Relaxed point defects in Sr3AgSn3 (C2/m)

Each is one defect in a periodic cell, named by the atoms that it adds and removes. Nearby atoms may have rearranged, and its site needn't be the most stable one. Unless it was free, the lattice is the bulk crystal's, which may come from another functional.

One Sn vacancy (Ag8Sn23Sr24), relaxed in PBEsol:
55
Lattice="0 9.7853 0 11.7233 0 0.0263 17.2356 19.5706 -14.8209" pbc="T T T"
Sn 23.984 19.571 -13.669
Sn 18.145 21.998 -13.678
Sn 24.007 24.463 -13.664
Sn 18.145 26.929 -13.678
Sr 27.369 19.571 -13.622
Sr 21.502 22.02 -13.62
Sr 27.381 24.463 -13.605
Sr 21.502 26.907 -13.62
Sr 24.686 17.132 -11.378
Sr 24.686 22.009 -11.378
Sr 18.819 24.463 -11.367
Sn 16.373 17.155 -11.348
Sn 22.228 19.571 -11.302
Sn 16.373 21.987 -11.348
Sn 22.253 24.463 -11.308
Sr 18.813 19.571 -11.243
Sr 21.505 12.252 -9.072
Sr 15.519 14.678 -9.097
Sr 21.505 17.104 -9.072
Sr 15.538 19.571 -9.075
Ag 12.123 14.678 -8.973
Ag 12.078 19.571 -8.958
Ag 17.817 12.368 -8.942
Ag 17.817 16.988 -8.942
Sn 13.134 12.222 -8.015
Sn 19.045 14.678 -7.971
Sn 13.134 17.134 -8.015
Sn 9.886 9.785 -6.851
Sn 15.837 12.214 -6.771
Sn 9.979 14.678 -6.773
Sn 15.837 17.142 -6.771
Sr 7.451 12.123 -5.811
Ag 10.986 12.209 -5.846
Ag 16.834 14.678 -5.821
Ag 10.986 17.147 -5.846
Sr 7.451 17.233 -5.811
Sr 13.29 9.785 -5.691
Sr 13.366 14.678 -5.704
Ag 16.628 9.785 -5.637
Sn 6.723 4.893 -3.52
Sn 12.56 7.334 -3.46
Sn 6.702 9.785 -3.46
Sr 10.103 9.785 -3.468
Sn 12.56 12.237 -3.46
Sr 10.119 4.893 -3.429
Sr 4.257 7.315 -3.417
Sr 4.257 12.256 -3.417
Sr 7.447 2.45 -1.175
Sr 1.585 4.893 -1.176
Sr 7.447 7.335 -1.175
Sr 1.579 9.785 -1.195
Sn 10.813 2.445 -1.108
Sn 4.97 4.893 -1.136
Sn 10.813 7.34 -1.108
Sn 4.939 9.785 -1.123
